Relaxed structures from a DFT study of the aqueous cleavage of the Si-As bond of SiH2(OH)-AsH2 (a cluster model of arsenic-doped silicon) by HF; 3 further explicit waters

They can include metastable forms and fragments. Learned potentials proposed many of the starting structures.

The reactants' complex (1 As, 1 F, 12 H, 4 O and 1 Si atoms, singlet), relaxed in B3LYP-D4 in a continuum of water:
19
pbc="F F F"
O 0.545 -1.524 -0.319
Si 1.739 -1.106 0.759
As 1.327 1.071 1.627
F -2.643 1.229 -0.157
O 0.385 0.095 -2.543
O -1.97 -1.327 0.537
O -0.635 2.115 -1.123
H -0.4 -1.483 0.012
H 1.84 -2.129 1.833
H 3.001 -1.087 -0.018
H 2.544 1.014 2.545
H 0.369 0.562 2.698
H -1.777 1.622 -0.573
H -0.233 -0.276 -3.192
H 0.441 -0.577 -1.822
H -2.029 -1.406 1.502
H -2.261 -0.41 0.337
H -0.252 1.393 -1.703
H 0.01 2.222 -0.399

The products' complex (1 As, 1 F, 12 H, 4 O and 1 Si atoms, singlet), relaxed in B3LYP-D4 in a continuum of water:
19
pbc="F F F"
O -1.547 -0.297 -0.406
Si -1.209 -1.482 -1.469
As 2.486 -1.813 0.454
F 0.166 -1.129 -2.266
O 0.254 2.642 1.354
O -0.202 -0.019 1.814
O -1.313 2.447 -0.908
H -2.179 2.88 -0.857
H -0.964 -2.777 -0.807
H -2.274 -1.511 -2.485
H 3.207 -1.113 -0.69
H 3.766 -2.395 1.041
H -0.153 3.235 2.004
H 2.177 -3.056 -0.369
H 0.632 -0.495 1.633
H 0.027 0.943 1.742
H -1.043 -0.234 0.473
H -1.501 1.487 -0.818
H -0.331 2.689 0.558

An intermediate (1 As, 1 F, 12 H, 4 O and 1 Si atoms, singlet), relaxed in B3LYP-D4 in a continuum of water:
19
pbc="F F F"
O 0.13 0.928 -1.002
Si 0.697 -0.753 -2.216
As -0.224 -2.154 -0.514
F 1.169 -1.991 -3.285
O 1.38 1.045 1.446
O -1.198 0.632 2.468
O -2.378 0.702 -0.004
H -0.822 0.896 -0.712
H -0.276 -0.121 -3.132
H 2.032 -0.136 -2.062
H 0.582 -1.536 0.619
H 0.775 -3.285 -0.732
H -2.05 0.667 0.93
H -0.268 0.816 2.206
H 1.991 0.307 1.603
H -1.439 1.354 3.069
H 0.643 0.999 -0.161
H -2.62 -0.214 -0.212
H 1.876 1.843 1.69

An intermediate (1 As, 1 F, 12 H, 4 O and 1 Si atoms, singlet), relaxed in B3LYP-D4 in a continuum of water:
19
pbc="F F F"
O -0.473 1.206 0.045
Si -0.839 0.616 -1.527
As -0.507 2.872 -2.626
F -1.073 -0.965 -0.764
O -0.336 0.082 2.273
O 1.511 -1.584 2.132
O 0.958 -2.645 -0.252
H 0.223 -2.044 -0.516
H 0.245 0.046 -2.374
H -2.246 0.587 -2.008
H 0.814 3.267 -1.963
H -1.337 3.728 -1.666
H 0.438 -0.649 2.242
H 1.446 -2.275 2.81
H -1.176 -0.374 2.455
H 1.376 -2.044 1.254
H -0.26 2.151 0.08
H 1.648 -2.513 -0.92
H -0.412 0.535 1.326
